Relaxed structures: amorphous Al0.5Er0.5O1.09N0.27 on GaN

The learned potential PET-MAD made the insulator by melting and quenching. DFT then relaxed each cell, the stacks only partly.

A periodic stack with two interfaces, and hydrogen caps where the channel is cut (Al25Er25Ga120H18N136O60), relaxed in r2SCAN:
384
Lattice="9.5674 5.5237 0 -9.5674 5.5237 0 0 0 47.1902" pbc="T T T"
Ga 0.095 0.088 0.044
Ga 3.152 5.499 0.037
Ga 6.375 5.59 0.013
Ga 1.557 8.247 0.384
N 1.554 4.527 0.518
N -4.907 4.683 0.495
N -3.254 1.908 0.605
N 3.238 1.908 0.639
N -1.633 4.602 0.574
N 4.782 4.638 0.636
N 7.996 4.722 0.646
N -3.195 7.385 0.574
N -0.053 7.35 0.652
N 3.189 7.363 0.66
N 1.569 10.074 0.744
N -0.052 1.874 0.772
Ga -4.801 4.622 2.518
Ga -1.6 4.602 2.532
Ga 1.577 4.581 2.524
Ga -3.196 7.363 2.536
Ga -3.19 1.851 2.568
Ga -0.008 1.852 2.649
Ga 3.201 1.859 2.58
Ga 4.787 4.599 2.583
Ga 7.978 4.623 2.581
Ga -0.033 7.347 2.613
Ga 3.212 7.358 2.631
Ga -7.974 4.615 2.672
N 0 0 3.237
N -4.784 2.762 3.237
N -1.595 2.762 3.237
N 1.595 2.762 3.237
N 4.784 2.762 3.237
N -6.378 5.524 3.237
N -3.189 5.524 3.237
N 0 5.524 3.237
N 3.189 5.524 3.237
N 6.378 5.524 3.237
N -1.595 8.286 3.237
N 1.595 8.286 3.237
Ga 0 0 5.194
Ga -4.784 2.762 5.194
Ga -1.595 2.762 5.194
Ga 1.595 2.762 5.194
Ga 4.784 2.762 5.194
Ga -6.378 5.524 5.194
Ga -3.189 5.524 5.194
Ga 0 5.524 5.194
Ga 3.189 5.524 5.194
Ga 6.378 5.524 5.194
Ga -1.595 8.286 5.194
Ga 1.595 8.286 5.194
N -3.189 1.841 5.835
N 0 1.841 5.835
N 3.189 1.841 5.835
N -7.973 4.603 5.835
N -4.784 4.603 5.835
N -1.595 4.603 5.835
N 1.595 4.603 5.835
N 4.784 4.603 5.835
N 7.973 4.603 5.835
N -3.189 7.365 5.835
N 0 7.365 5.835
N 3.189 7.365 5.835
Ga -3.189 1.841 7.792
Ga 0 1.841 7.792
Ga 3.189 1.841 7.792
Ga -7.973 4.603 7.792
Ga -4.784 4.603 7.792
Ga -1.595 4.603 7.792
Ga 1.595 4.603 7.792
Ga 4.784 4.603 7.792
Ga 7.973 4.603 7.792
Ga -3.189 7.365 7.792
Ga 0 7.365 7.792
Ga 3.189 7.365 7.792
N 0 0 8.432
N -4.784 2.762 8.432
N -1.595 2.762 8.432
N 1.595 2.762 8.432
N 4.784 2.762 8.432
N -6.378 5.524 8.432
N -3.189 5.524 8.432
N 0 5.524 8.432
N 3.189 5.524 8.432
N 6.378 5.524 8.432
N -1.595 8.286 8.432
N 1.595 8.286 8.432
Ga 0 0 10.389
Ga -4.784 2.762 10.389
Ga -1.595 2.762 10.389
Ga 1.595 2.762 10.389
Ga 4.784 2.762 10.389
Ga -6.378 5.524 10.389
Ga -3.189 5.524 10.389
Ga 0 5.524 10.389
Ga 3.189 5.524 10.389
Ga 6.378 5.524 10.389
Ga -1.595 8.286 10.389
Ga 1.595 8.286 10.389
N -3.189 1.841 11.029
N 0 1.841 11.029
N 3.189 1.841 11.029
N -7.973 4.603 11.029
N -4.784 4.603 11.029
N -1.595 4.603 11.029
N 1.595 4.603 11.029
N 4.784 4.603 11.029
N 7.973 4.603 11.029
N -3.189 7.365 11.029
N 0 7.365 11.029
N 3.189 7.365 11.029
H -3.189 1.841 12.049
H 0 1.841 12.049
H 3.189 1.841 12.049
H -7.973 4.603 12.049
H -1.595 4.603 12.049
H 4.784 4.603 12.049
H -3.189 7.365 12.049
H 0 7.365 12.049
H 3.189 7.365 12.049
H -3.189 1.841 16.009
H 0 1.841 16.009
H 3.189 1.841 16.009
H -7.973 4.603 16.009
H -1.595 4.603 16.009
H 4.784 4.603 16.009
H -3.189 7.365 16.009
H 0 7.365 16.009
H 3.189 7.365 16.009
N -3.189 1.841 17.029
N 0 1.841 17.029
N 3.189 1.841 17.029
N -7.973 4.603 17.029
N -4.784 4.603 17.029
N -1.595 4.603 17.029
N 1.595 4.603 17.029
N 4.784 4.603 17.029
N 7.973 4.603 17.029
N -3.189 7.365 17.029
N 0 7.365 17.029
N 3.189 7.365 17.029
Ga 0 0 17.669
Ga -4.784 2.762 17.669
Ga -1.595 2.762 17.669
Ga 1.595 2.762 17.669
Ga 4.784 2.762 17.669
Ga -6.378 5.524 17.669
Ga -3.189 5.524 17.669
Ga 0 5.524 17.669
Ga 3.189 5.524 17.669
Ga 6.378 5.524 17.669
Ga -1.595 8.286 17.669
Ga 1.595 8.286 17.669
N 0 0 19.626
N -4.784 2.762 19.626
N -1.595 2.762 19.626
N 1.595 2.762 19.626
N 4.784 2.762 19.626
N -6.378 5.524 19.626
N -3.189 5.524 19.626
N 0 5.524 19.626
N 3.189 5.524 19.626
N 6.378 5.524 19.626
N -1.595 8.286 19.626
N 1.595 8.286 19.626
Ga -3.189 1.841 20.266
Ga 0 1.841 20.266
Ga 3.189 1.841 20.266
Ga -7.973 4.603 20.266
Ga -4.784 4.603 20.266
Ga -1.595 4.603 20.266
Ga 1.595 4.603 20.266
Ga 4.784 4.603 20.266
Ga 7.973 4.603 20.266
Ga -3.189 7.365 20.266
Ga 0 7.365 20.266
Ga 3.189 7.365 20.266
N -3.189 1.841 22.223
N 0 1.841 22.223
N 3.189 1.841 22.223
N -7.973 4.603 22.223
N -4.784 4.603 22.223
N -1.595 4.603 22.223
N 1.595 4.603 22.223
N 4.784 4.603 22.223
N 7.973 4.603 22.223
N -3.189 7.365 22.223
N 0 7.365 22.223
N 3.189 7.365 22.223
Ga 0 0 22.863
Ga -4.784 2.762 22.863
Ga -1.595 2.762 22.863
Ga 1.595 2.762 22.863
Ga 4.784 2.762 22.863
Ga -6.378 5.524 22.863
Ga -3.189 5.524 22.863
Ga 0 5.524 22.863
Ga 3.189 5.524 22.863
Ga 6.378 5.524 22.863
Ga -1.595 8.286 22.863
Ga 1.595 8.286 22.863
N 0 0 24.82
N -4.784 2.762 24.82
N -1.595 2.762 24.82
N 1.595 2.762 24.82
N 4.784 2.762 24.82
N -6.378 5.524 24.82
N -3.189 5.524 24.82
N 0 5.524 24.82
N 3.189 5.524 24.82
N 6.378 5.524 24.82
N -1.595 8.286 24.82
N 1.595 8.286 24.82
Ga -1.608 4.58 25.412
Ga 1.621 4.579 25.439
Ga 0.003 7.39 25.433
Ga -3.185 1.84 25.471
Ga 0.012 1.834 25.503
Ga -7.964 4.604 25.511
Ga -4.799 4.603 25.459
Ga 4.792 4.61 25.488
Ga 7.977 4.614 25.467
Ga -6.368 7.356 25.514
Ga -3.191 7.374 25.469
Ga 3.189 7.358 25.495
N 0.075 1.798 27.448
N -3.156 1.852 27.404
N -4.785 4.592 27.386
N -1.566 4.553 27.367
N 1.618 4.552 27.417
N 4.813 4.637 27.443
N -3.157 7.368 27.419
N 0.022 7.356 27.424
N -1.573 10.128 27.393
N -6.322 7.34 27.479
N 3.196 7.317 27.467
N 1.647 10.076 27.482
Ga 0.016 5.49 27.684
Ga -3.164 5.503 27.945
Ga -1.57 8.296 28.047
Ga 4.797 8.269 28.036
Ga -1.508 2.712 28.134
Ga 4.827 2.798 28.124
Ga 3.199 5.482 28.143
Ga 6.427 5.567 28.055
Ga 1.634 8.236 28.145
Ga 1.64 2.716 28.169
Ga -6.335 5.485 28.169
Ga 0.04 10.994 28.153
O -3.124 5.292 29.752
O -4.685 2.887 29.857
O 2.903 5.197 29.937
O -1.514 8.514 29.903
N -1.579 2.642 29.999
O 1.916 2.67 30.002
N 4.996 3.026 30.013
O 6.701 5.533 29.981
O 1.45 8.029 29.999
N 0.029 10.89 30.034
O -6.245 5.441 30.095
Al -3.09 3.585 30.393
Al 6.585 3.837 30.499
Al -1.379 0.929 30.626
Al 0.231 9.112 30.81
Al 3.309 3.537 30.878
Er -4.484 6.536 30.993
Er -7.925 6.398 31.329
Er 1.752 6.171 31.502
Er -5.818 3.649 31.63
O 3.424 2.023 32.048
N -3.441 3.776 32.103
O 1.498 9.866 32.106
O -0.277 7.922 32.169
O -2.8 9.349 32.239
O -0.832 1.095 32.368
O 3.255 4.618 32.382
O 2.946 7.484 32.727
O 0.668 4.767 32.827
O -3.242 6.702 32.788
Al -1.938 7.888 32.84
Er -1.219 3.512 33.045
O -5.404 5.204 33.313
Al -3.63 4.971 33.403
Er 5.165 5.205 33.419
Al 2.006 4.447 34.046
Er 0.807 8.911 33.977
Al -1.01 0.644 34.114
Er -5.484 7.217 34.275
Al 3.533 7.323 34.429
O 5.274 7.265 34.475
O -1.408 8.065 34.549
O 2.292 2.778 34.576
N -2.379 4.631 34.61
O 7.083 5.319 34.591
O 5.359 3.43 34.733
O -1.064 2.233 34.758
N 3.327 5.522 34.989
O 0.095 10.637 35.011
Al -2.54 9.209 35.251
N 2.194 8.043 35.439
O 0.848 4.99 35.57
Er -1.155 5.735 35.99
Er -2.747 2.792 36.05
Al 1.972 6.242 36.159
Er 5.015 5.411 36.619
O -5.577 6.881 36.617
Er 2.392 2.838 36.753
O 6.919 4.067 36.968
Er 9.238 5.392 37.249
O 4.993 7.402 37.388
O 1.461 0.927 37.483
N -2.02 4.362 37.456
O -1.114 7.42 37.505
Er 2.678 8.721 37.515
O -1.623 1.586 37.671
O 3.733 4.278 37.77
N 1.83 6.633 37.93
Al -2.455 8.315 38.212
Al -5.177 6.183 38.266
O 0.724 9.227 38.282
O -5.28 4.403 38.44
O 1.373 3.212 38.705
Al 0.306 7.42 38.688
Al -2.395 5.527 38.808
N -3.57 6.963 38.839
Er -0.816 3.196 38.962
Al 1.557 1.468 39.154
Er -4.154 2.627 39.351
Er 2.62 5.134 39.426
O -0.703 5.739 39.374
O -6.4 6.551 39.716
O -2.056 9.199 39.708
O 0.04 1.125 39.908
O -2.768 4.279 40.126
O 3.851 6.927 40.273
O 0.693 7.462 40.506
O 6.448 6.548 40.781
Er 8.249 5.341 40.914
Er -3.612 8.212 40.946
O 4.384 4.267 40.99
O 1.034 4.549 41.003
Al -0.102 5.936 41.024
Al 4.888 5.974 41.355
Al -6.089 6.28 41.515
Al -2.941 5.175 41.706
N -4.339 6.377 42
Er 1.513 8.889 41.976
O 2.584 2.182 42.176
Al 1.239 3.356 42.278
O -6.498 4.767 42.342
N -1.362 5.922 42.323
N -0.157 10.109 42.66
O -3.245 3.837 42.847
O -0.185 2.612 42.917
O 6.277 3.659 42.934
O 4.489 5.978 43.06
Er 3.987 3.633 43.222
O 1.983 4.372 43.518
O 1.42 7.382 43.48
Er -0.774 7.565 43.808
Er -4.795 4.648 43.88
Er -0.037 0.844 44.121
Er -1.436 4.157 44.115
Al 1.631 5.858 44.38
Al 6.44 3.915 44.679
Al 4.662 6.562 44.672
O 4.869 3.113 45.225
O -3.203 5.241 45.238
N -0.037 5.727 45.151
O 4.63 8.25 45.211
O 6.056 5.608 45.315
O -1.278 2.35 45.384
O 3.145 5.885 45.39
N -1.606 8.815 45.353
N -8.086 6.376 45.859
Ga -0.051 5.525 47.006
Ga 1.54 2.563 47.128
Ga -4.833 2.834 47.109
Ga 4.8 2.817 47.095
Ga -3.213 5.545 47.052
Ga -6.613 5.649 47.115
Ga -1.598 8.379 47.124
Ga -1.592 2.729 47.165

A periodic stack with two interfaces, and hydrogen caps where the channel is cut (Al25Er25Ga120H18N136O60), relaxed in r2SCAN:
384
Lattice="9.5674 5.5237 0 -9.5674 5.5237 0 0 0 46.5249" pbc="T T T"
Ga -3.243 5.532 0.055
Ga 0 11.039 0.089
Ga -1.601 2.753 0.313
N -7.958 4.601 0.63
N -1.617 4.607 0.646
N 1.56 4.617 0.578
N 4.752 4.601 0.582
N -6.39 7.354 0.587
N -3.189 7.383 0.636
N 3.145 7.384 0.562
N 6.336 7.354 0.562
N -0.019 1.829 0.706
N -4.825 4.59 0.668
N 7.946 4.592 0.654
N -0.037 7.39 0.661
Ga -6.374 7.359 2.55
Ga 3.177 7.368 2.546
Ga 0.016 1.834 2.648
Ga -7.957 4.598 2.577
Ga -4.8 4.602 2.589
Ga -1.595 4.624 2.628
Ga 1.595 4.605 2.552
Ga 4.775 4.597 2.552
Ga -3.189 7.379 2.58
Ga -0.004 7.377 2.594
Ga 6.351 7.351 2.596
Ga -1.602 10.119 2.59
N 0 0 3.237
N -4.784 2.762 3.237
N -1.595 2.762 3.237
N 1.595 2.762 3.237
N 4.784 2.762 3.237
N -6.378 5.524 3.237
N -3.189 5.524 3.237
N 0 5.524 3.237
N 3.189 5.524 3.237
N 6.378 5.524 3.237
N -1.595 8.286 3.237
N 1.595 8.286 3.237
Ga 0 0 5.194
Ga -4.784 2.762 5.194
Ga -1.595 2.762 5.194
Ga 1.595 2.762 5.194
Ga 4.784 2.762 5.194
Ga -6.378 5.524 5.194
Ga -3.189 5.524 5.194
Ga 0 5.524 5.194
Ga 3.189 5.524 5.194
Ga 6.378 5.524 5.194
Ga -1.595 8.286 5.194
Ga 1.595 8.286 5.194
N -3.189 1.841 5.835
N 0 1.841 5.835
N 3.189 1.841 5.835
N -7.973 4.603 5.835
N -4.784 4.603 5.835
N -1.595 4.603 5.835
N 1.595 4.603 5.835
N 4.784 4.603 5.835
N 7.973 4.603 5.835
N -3.189 7.365 5.835
N 0 7.365 5.835
N 3.189 7.365 5.835
Ga -3.189 1.841 7.792
Ga 0 1.841 7.792
Ga 3.189 1.841 7.792
Ga -7.973 4.603 7.792
Ga -4.784 4.603 7.792
Ga -1.595 4.603 7.792
Ga 1.595 4.603 7.792
Ga 4.784 4.603 7.792
Ga 7.973 4.603 7.792
Ga -3.189 7.365 7.792
Ga 0 7.365 7.792
Ga 3.189 7.365 7.792
N 0 0 8.432
N -4.784 2.762 8.432
N -1.595 2.762 8.432
N 1.595 2.762 8.432
N 4.784 2.762 8.432
N -6.378 5.524 8.432
N -3.189 5.524 8.432
N 0 5.524 8.432
N 3.189 5.524 8.432
N 6.378 5.524 8.432
N -1.595 8.286 8.432
N 1.595 8.286 8.432
Ga 0 0 10.389
Ga -4.784 2.762 10.389
Ga -1.595 2.762 10.389
Ga 1.595 2.762 10.389
Ga 4.784 2.762 10.389
Ga -6.378 5.524 10.389
Ga -3.189 5.524 10.389
Ga 0 5.524 10.389
Ga 3.189 5.524 10.389
Ga 6.378 5.524 10.389
Ga -1.595 8.286 10.389
Ga 1.595 8.286 10.389
N -3.189 1.841 11.029
N 0 1.841 11.029
N 3.189 1.841 11.029
N -7.973 4.603 11.029
N -4.784 4.603 11.029
N -1.595 4.603 11.029
N 1.595 4.603 11.029
N 4.784 4.603 11.029
N 7.973 4.603 11.029
N -3.189 7.365 11.029
N 0 7.365 11.029
N 3.189 7.365 11.029
H -3.189 1.841 12.049
H 0 1.841 12.049
H 3.189 1.841 12.049
H -7.973 4.603 12.049
H -1.595 4.603 12.049
H 4.784 4.603 12.049
H -3.189 7.365 12.049
H 0 7.365 12.049
H 3.189 7.365 12.049
H -3.189 1.841 16.009
H 0 1.841 16.009
H 3.189 1.841 16.009
H -7.973 4.603 16.009
H -1.595 4.603 16.009
H 4.784 4.603 16.009
H -3.189 7.365 16.009
H 0 7.365 16.009
H 3.189 7.365 16.009
N -3.189 1.841 17.029
N 0 1.841 17.029
N 3.189 1.841 17.029
N -7.973 4.603 17.029
N -4.784 4.603 17.029
N -1.595 4.603 17.029
N 1.595 4.603 17.029
N 4.784 4.603 17.029
N 7.973 4.603 17.029
N -3.189 7.365 17.029
N 0 7.365 17.029
N 3.189 7.365 17.029
Ga 0 0 17.669
Ga -4.784 2.762 17.669
Ga -1.595 2.762 17.669
Ga 1.595 2.762 17.669
Ga 4.784 2.762 17.669
Ga -6.378 5.524 17.669
Ga -3.189 5.524 17.669
Ga 0 5.524 17.669
Ga 3.189 5.524 17.669
Ga 6.378 5.524 17.669
Ga -1.595 8.286 17.669
Ga 1.595 8.286 17.669
N 0 0 19.626
N -4.784 2.762 19.626
N -1.595 2.762 19.626
N 1.595 2.762 19.626
N 4.784 2.762 19.626
N -6.378 5.524 19.626
N -3.189 5.524 19.626
N 0 5.524 19.626
N 3.189 5.524 19.626
N 6.378 5.524 19.626
N -1.595 8.286 19.626
N 1.595 8.286 19.626
Ga -3.189 1.841 20.266
Ga 0 1.841 20.266
Ga 3.189 1.841 20.266
Ga -7.973 4.603 20.266
Ga -4.784 4.603 20.266
Ga -1.595 4.603 20.266
Ga 1.595 4.603 20.266
Ga 4.784 4.603 20.266
Ga 7.973 4.603 20.266
Ga -3.189 7.365 20.266
Ga 0 7.365 20.266
Ga 3.189 7.365 20.266
N -3.189 1.841 22.223
N 0 1.841 22.223
N 3.189 1.841 22.223
N -7.973 4.603 22.223
N -4.784 4.603 22.223
N -1.595 4.603 22.223
N 1.595 4.603 22.223
N 4.784 4.603 22.223
N 7.973 4.603 22.223
N -3.189 7.365 22.223
N 0 7.365 22.223
N 3.189 7.365 22.223
Ga 0 0 22.863
Ga -4.784 2.762 22.863
Ga -1.595 2.762 22.863
Ga 1.595 2.762 22.863
Ga 4.784 2.762 22.863
Ga -6.378 5.524 22.863
Ga -3.189 5.524 22.863
Ga 0 5.524 22.863
Ga 3.189 5.524 22.863
Ga 6.378 5.524 22.863
Ga -1.595 8.286 22.863
Ga 1.595 8.286 22.863
N 0 0 24.82
N -4.784 2.762 24.82
N -1.595 2.762 24.82
N 1.595 2.762 24.82
N 4.784 2.762 24.82
N -6.378 5.524 24.82
N -3.189 5.524 24.82
N 0 5.524 24.82
N 3.189 5.524 24.82
N 6.378 5.524 24.82
N -1.595 8.286 24.82
N 1.595 8.286 24.82
Ga -3.177 1.842 25.434
Ga 3.191 7.369 25.415
Ga 0.019 1.84 25.516
Ga 3.18 1.836 25.511
Ga -7.969 4.626 25.471
Ga -4.777 4.617 25.47
Ga -1.601 4.598 25.461
Ga 1.59 4.577 25.465
Ga 4.789 4.6 25.503
Ga -3.169 7.36 25.511
Ga -0.015 7.37 25.468
Ga -1.578 10.119 25.525
N -3.154 1.827 27.349
N 3.204 7.382 27.348
N 1.619 4.526 27.387
N -4.736 4.603 27.409
N -1.589 4.574 27.377
N -7.937 4.655 27.433
N 0 7.398 27.405
N 0.07 1.817 27.472
N -6.345 7.318 27.47
N -3.119 7.359 27.49
N -1.549 10.12 27.529
N 4.804 4.594 27.595
Ga -4.746 2.743 27.934
Ga 1.609 8.331 27.896
Ga 0.018 5.493 27.984
Ga 3.112 5.556 27.969
Ga -1.548 2.727 28.05
Ga -3.13 5.496 28.147
Ga 6.456 5.582 28.09
Ga -4.749 8.192 28.062
Ga -9.521 5.534 28.183
Ga -6.302 5.473 28.151
Ga 1.649 2.733 28.312
Ga -1.545 8.279 28.285
O -4.574 2.77 29.778
N 0.028 5.572 29.821
O 2.902 5.82 29.823
O 1.584 8.389 29.779
N -1.557 2.729 29.931
O 6.359 5.89 29.964
O -4.806 8.035 30.002
N -6.179 5.263 30.144
N -3.065 5.363 30.08
O 0.242 10.899 30.119
N 1.839 2.515 30.199
O -1.7 8.407 30.168
Al 1.363 6.691 30.284
Al -1.347 4.555 30.396
Al -3.14 2.056 30.64
Al -4.505 4.325 30.645
Er 4.606 4.747 30.569
Al 1.743 9.964 30.642
Al -6.239 7.11 30.737
Er 0.031 1.924 31.311
Er -3.102 7.26 31.337
O -0.755 4.092 32.041
O 1.259 6.743 31.976
Er -1.149 9.828 31.956
N -3.601 3.302 32.143
O 6.225 3.794 32.269
O 3.511 3.894 32.263
Er 1.408 4.637 32.406
O 4.879 6.135 32.396
O 1.413 9.883 32.363
O -5.681 6.761 32.461
O -1.42 0.825 32.679
Al -2.206 4.218 33.146
Al 4.936 4.568 33.231
O -2.324 6.086 33.154
Al 4.982 7.677 33.273
O 1.475 2.543 33.355
Al 3.285 2.519 33.611
O 3.451 8.338 33.698
Er 1.376 7.749 33.764
Er -6.301 4.947 33.916
N -0.846 8.709 33.917
O 1.869 5.634 34.249
Al -1.857 1.475 34.279
N -1.311 3.222 34.545
Al -1.772 7.223 34.452
N 4.271 3.758 34.699
O 5.971 6.999 34.695
O -4.374 4.785 34.772
O -6.614 6.885 35.164
Er 0.772 1.966 35.376
O 8.737 5.943 35.432
O -0.636 6.289 35.442
O 1.543 9.503 35.445
Al -0.282 9.677 35.389
Al -0.896 4.548 35.74
O -3.15 7.375 35.7
Er 2.769 4.99 35.956
Al 5.399 3.339 36.078
Al -3.645 5.582 36.104
O 0.74 3.992 36.351
Al 5.49 6.642 36.42
O 6.019 4.921 36.532
O 3.745 6.829 36.465
Al -6.291 7.043 36.977
O -0.854 9.059 36.956
N -2.187 4.825 37.053
Er 2.507 8.447 37.246
O 4.119 3.075 37.343
O -4.919 5.917 37.307
N 1.546 1.483 37.606
Er -1.02 6.925 37.746
Er 7.817 5.342 37.846
O 1.288 6.937 37.977
N 6.26 7.337 37.955
Al -2.598 3.493 38.318
Er 0.671 3.391 38.414
Al -4.16 6.177 38.937
O -2.938 7.468 39.016
O -6.655 3.975 39.055
O -1.19 3.152 39.417
O -3.519 4.594 39.459
O 6.148 4.903 39.539
Er -7.828 5.726 39.455
N 9.052 5.301 39.619
O -0.436 5.913 39.646
Al 5.593 6.617 39.641
Er 4.477 3.355 39.705
N 2.237 4.04 39.757
O -5.602 6.769 39.755
Er 1.72 6.228 40.076
O 3.888 6.9 40.168
Er -5.099 3.655 40.746
Er -1.823 9.162 40.825
O -3.195 2.023 40.935
Er -1.684 4.866 41.011
Er -1.052 1.317 41.099
Al 1.699 3.136 41.285
O 1.333 1.374 41.383
O -3.828 8.799 41.805
O 0.072 3.723 41.912
N -3.973 5.019 42.241
O -1.411 7.05 42.25
O 2.753 9.407 42.214
O 2.881 3.775 42.414
O 1.234 6.586 42.448
N -0.941 10.457 42.356
Er -3.372 6.988 43.14
Er -8.121 5.431 43.156
Er 4.72 4.368 43.396
Er 2.854 7.634 43.435
Al -0.18 7.25 43.604
Er 1.23 4.492 43.671
Al -4.729 4.608 43.88
Al -1.465 10.172 44.041
O -4.951 2.95 44.585
O -6.317 5.35 44.561
O 6.514 5.254 44.616
O 3.149 5.592 44.564
O -4.641 8.238 44.608
O 1.218 8.229 44.59
O -1.477 8.381 44.573
O 1.242 2.666 44.705
O -0.211 5.798 44.692
O -3.476 5.501 44.807
O -0.053 10.927 44.814
Ga -4.83 2.799 46.441
Ga -6.38 5.519 46.416
Ga -4.79 8.256 46.435
Ga 1.563 2.728 46.463
Ga 3.166 5.537 46.45
Ga 6.366 5.481 46.456
Ga -0.051 5.577 46.519
Ga -1.61 8.284 46.477
Ga 1.508 8.31 46.46
